Relaxed structures: P-3m1 SnS2(0001) on Pmmn CrSBr(001)

6 cells of SnS2(0001) on 4 of CrSBr(001), with [11-20] along [100]; the film is strained by −0.3% and −3.8% in the plane and +1.8% along its normal. The learned potential PET-MAD placed the film on the substrate, for up to three pairs of terminations. DFT then relaxed up to 6 Å on each side of the interface, with the rest of the substrate held and the rest of the film rigid, and the same atoms of each slab alone.

The interface (24 Br, 24 Cr, 72 S and 24 Sn atoms), relaxed in r2SCAN+rVV10:
144
Lattice="3.5253 0 0 0 18.9838 0 0 0 60.48" pbc="T T F"
Br 0 2.373 7.271
Br 0 7.119 7.271
Br 0 11.865 7.271
Br 0 16.611 7.271
Cr 1.763 2.373 9.049
Cr 1.763 7.119 9.049
Cr 1.763 11.865 9.049
Cr 1.763 16.611 9.049
S 1.763 0 9.453
S 1.763 4.746 9.453
S 1.763 9.492 9.453
S 1.763 14.238 9.453
S 0 2.373 10.661
S 0 7.119 10.661
S 0 11.865 10.661
S 0 16.611 10.661
Cr 0 0 11.065
Cr 0 4.746 11.065
Cr 0 9.492 11.065
Cr 0 14.238 11.065
Br 1.763 0 12.843
Br 1.763 4.746 12.843
Br 1.763 9.492 12.843
Br 1.763 14.238 12.843
Br 0 2.373 15.245
Br 0 7.119 15.245
Br 0 11.865 15.245
Br 0 16.611 15.245
Cr 1.763 2.373 17.022
Cr 1.763 7.119 17.022
Cr 1.763 11.865 17.022
Cr 1.763 16.611 17.022
S 1.763 0 17.427
S 1.763 4.746 17.427
S 1.763 9.492 17.427
S 1.763 14.238 17.427
S 0 2.373 18.635
S 0 7.119 18.635
S 0 11.865 18.635
S 0 16.611 18.635
Cr 0 0 19.039
Cr 0 4.746 19.039
Cr 0 9.492 19.039
Cr 0 14.238 19.039
Br 1.763 0 20.816
Br 1.763 4.746 20.816
Br 1.763 9.492 20.816
Br 1.763 14.238 20.816
Br 0 2.373 23.219
Br 0 7.119 23.219
Br 0 11.865 23.219
Br 0 16.611 23.219
Cr 1.762 2.373 24.998
Cr 1.762 7.119 24.998
Cr 1.763 11.864 24.998
Cr 1.763 16.611 24.997
S 1.763 0 25.403
S 1.76 4.746 25.401
S 1.763 9.492 25.405
S 1.764 14.238 25.4
S 3.524 2.373 26.61
S 3.524 7.119 26.61
S 0.002 11.865 26.61
S 0.001 16.61 26.61
Cr 0 0.001 27.017
Cr 3.522 4.745 27.013
Cr 0.001 9.492 27.018
Cr 0.003 14.237 27.012
Br 1.76 0.005 28.802
Br 1.746 4.743 28.796
Br 1.766 9.495 28.804
Br 1.779 14.233 28.795
S 0.866 1.872 32.149
S 2.623 11.363 32.15
S 2.645 5.026 32.188
S 0.853 8.174 32.164
S 0.836 14.517 32.187
S 2.629 17.665 32.164
Sn 2.63 0.799 33.629
Sn 0.859 10.29 33.63
Sn 0.874 3.963 33.674
Sn 2.624 7.129 33.671
Sn 2.607 13.455 33.672
Sn 0.858 16.62 33.67
S 2.632 2.887 35.147
S 2.623 9.241 35.132
S 0.849 12.38 35.147
S 0.867 18.733 35.131
S 0.866 6.068 35.163
S 2.615 15.561 35.159
S 0.854 1.819 38.2
S 2.616 4.983 38.2
S 0.854 8.147 38.2
S 2.616 11.311 38.2
S 0.854 14.475 38.2
S 2.616 17.639 38.2
Sn 2.615 0.763 39.692
Sn 0.853 3.927 39.692
Sn 2.615 7.091 39.692
Sn 0.853 10.255 39.692
Sn 2.615 13.419 39.692
Sn 0.853 16.583 39.692
S 2.614 2.868 41.181
S 0.851 6.032 41.181
S 2.614 9.195 41.181
S 0.851 12.36 41.181
S 2.614 15.523 41.181
S 0.851 18.687 41.181
S 0.854 1.819 44.236
S 2.616 4.983 44.236
S 0.854 8.147 44.236
S 2.616 11.311 44.236
S 0.854 14.475 44.236
S 2.616 17.639 44.236
Sn 2.615 0.763 45.728
Sn 0.853 3.927 45.728
Sn 2.615 7.091 45.728
Sn 0.853 10.255 45.728
Sn 2.615 13.419 45.728
Sn 0.853 16.583 45.728
S 2.614 2.868 47.217
S 0.851 6.032 47.217
S 2.614 9.195 47.217
S 0.851 12.36 47.217
S 2.614 15.523 47.217
S 0.851 18.687 47.217
S 0.853 1.77 50.254
S 2.616 4.934 50.254
S 0.853 8.098 50.254
S 2.616 11.262 50.254
S 0.853 14.426 50.254
S 2.616 17.59 50.254
Sn 2.617 0.713 51.745
Sn 0.854 3.877 51.745
Sn 2.617 7.041 51.745
Sn 0.854 10.205 51.745
Sn 2.617 13.369 51.745
Sn 0.854 16.533 51.745
S 2.615 2.817 53.236
S 0.852 5.981 53.236
S 2.615 9.145 53.236
S 0.852 12.309 53.236
S 2.615 15.473 53.236
S 0.852 18.637 53.236

The strained slab of P-3m1 SnS2(0001) alone (48 S and 24 Sn atoms), relaxed in r2SCAN+rVV10:
72
Lattice="3.5253 0 0 0 18.9838 0 0 0 34.56" pbc="T T F"
S 0.86 1.861 6.754
S 2.621 5.027 6.754
S 0.86 8.189 6.754
S 2.623 11.353 6.754
S 0.859 14.516 6.754
S 2.625 17.68 6.756
Sn 2.623 0.804 8.246
Sn 0.859 3.968 8.245
Sn 2.622 7.132 8.246
Sn 0.86 10.296 8.245
Sn 2.621 13.459 8.246
Sn 0.861 16.623 8.246
S 2.619 2.91 9.735
S 0.856 6.072 9.737
S 2.62 9.237 9.736
S 0.856 12.399 9.736
S 2.62 15.564 9.736
S 0.858 18.728 9.736
S 0.852 1.812 12.771
S 2.615 4.976 12.771
S 0.852 8.14 12.771
S 2.615 11.304 12.771
S 0.852 14.468 12.771
S 2.615 17.632 12.771
Sn 2.614 0.756 14.263
Sn 0.851 3.92 14.263
Sn 2.614 7.084 14.263
Sn 0.851 10.248 14.263
Sn 2.614 13.412 14.263
Sn 0.851 16.576 14.263
S 2.612 2.861 15.752
S 0.85 6.025 15.752
S 2.612 9.189 15.752
S 0.85 12.353 15.752
S 2.612 15.517 15.752
S 0.85 18.681 15.752
S 0.852 1.812 18.806
S 2.615 4.976 18.806
S 0.852 8.14 18.806
S 2.615 11.304 18.806
S 0.852 14.468 18.806
S 2.615 17.632 18.806
Sn 2.614 0.756 20.299
Sn 0.851 3.92 20.299
Sn 2.614 7.084 20.299
Sn 0.851 10.248 20.299
Sn 2.614 13.412 20.299
Sn 0.851 16.576 20.299
S 2.612 2.861 21.787
S 0.85 6.025 21.787
S 2.612 9.189 21.787
S 0.85 12.353 21.787
S 2.612 15.517 21.787
S 0.85 18.681 21.787
S 0.852 1.763 24.825
S 2.614 4.927 24.825
S 0.852 8.091 24.825
S 2.614 11.255 24.825
S 0.852 14.419 24.825
S 2.614 17.583 24.825
Sn 2.615 0.706 26.316
Sn 0.852 3.87 26.316
Sn 2.615 7.034 26.316
Sn 0.852 10.198 26.316
Sn 2.615 13.362 26.316
Sn 0.852 16.526 26.316
S 2.613 2.811 27.806
S 0.851 5.974 27.806
S 2.613 9.138 27.806
S 0.851 12.302 27.806
S 2.613 15.466 27.806
S 0.851 18.63 27.806
